Relaxed crystal structures

Ba7YO8 (Fm-3m), relaxed in r2SCAN+rVV10:
{"group": "Fm-3m", "cell": {"a": 10.809}, "sites": [["Y", "4a", 0, 0, 0], ["Ba", "4b", 0.5, 0.5, 0.5], ["Ba", "24d", 0, 0.25, 0.25], ["O", "24e", 0.2225, 0, 0], ["O", "8c", 0.25, 0.25, 0.25]]}

Ba6YO7 (R-3), relaxed in r2SCAN+rVV10:
{"group": "R-3", "cell": {"a": 10.074, "c": 9.338}, "sites": [["Y", "3a", 0, 0, 0], ["Ba", "18f", 0.1427, 0.4282, -0.0034], ["O", "18f", 0.1668, 0.2076, 0.1467], ["O", "3b", 0, 0, 0.5]]}

K2Ba8O8(O2) (P1), relaxed in r2SCAN+rVV10:
{"group": "P1", "cell": {"a": 7.806, "b": 5.411, "c": 10.47, "alpha": 74.77, "beta": 81.68, "gamma": 89.94}, "sites": [["K", "1a", 0, 0, 0.99], ["K", "1a", 0.5214, -0.0121, 1.0125], ["Ba", "1a", 0.8472, 0.7741, 0.4442], ["Ba", "1a", 0.3538, 0.7671, 0.4599], ["Ba", "1a", 0.0722, 0.1781, 0.6292], ["Ba", "1a", 0.5727, 0.1781, 0.6351], ["Ba", "1a", 0.7892, 0.5732, 0.8424], ["Ba", "1a", 0.2872, 0.5682, 0.8441], ["Ba", "1a", 0.1681, 0.4315, 0.2179], ["Ba", "1a", 0.6679, 0.3745, 0.2233], ["O", "1a", 0.0032, 0.479, 0.0184], ["O", "1a", 0.461, 0.4727, 0.0419], ["O", "1a", 0.7693, 0.8906, 0.1866], ["O", "1a", 0.6046, 0.8454, 0.2771], ["O", "1a", 0.2982, 0.0905, 0.8001], ["O", "1a", 0.7865, 0.0916, 0.8021], ["O", "1a", 0.0559, 0.6779, 0.6277], ["O", "1a", 0.572, 0.6881, 0.6171], ["O", "1a", 0.3574, 0.2781, 0.4117], ["O", "1a", 0.8975, 0.2884, 0.4062]]}
